Relaxed crystal structures

HfZr3O8 (P-43m), relaxed in r2SCAN:
{"group": "P-43m", "cell": {"a": 5.111}, "sites": [["Hf", "1a", 0, 0, 0], ["Zr", "3c", 0, 0.5, 0.5], ["O", "4e", 0.2275, 0.2275, 0.2275], ["O", "4e", 0.7215, 0.7215, 0.7215]]}
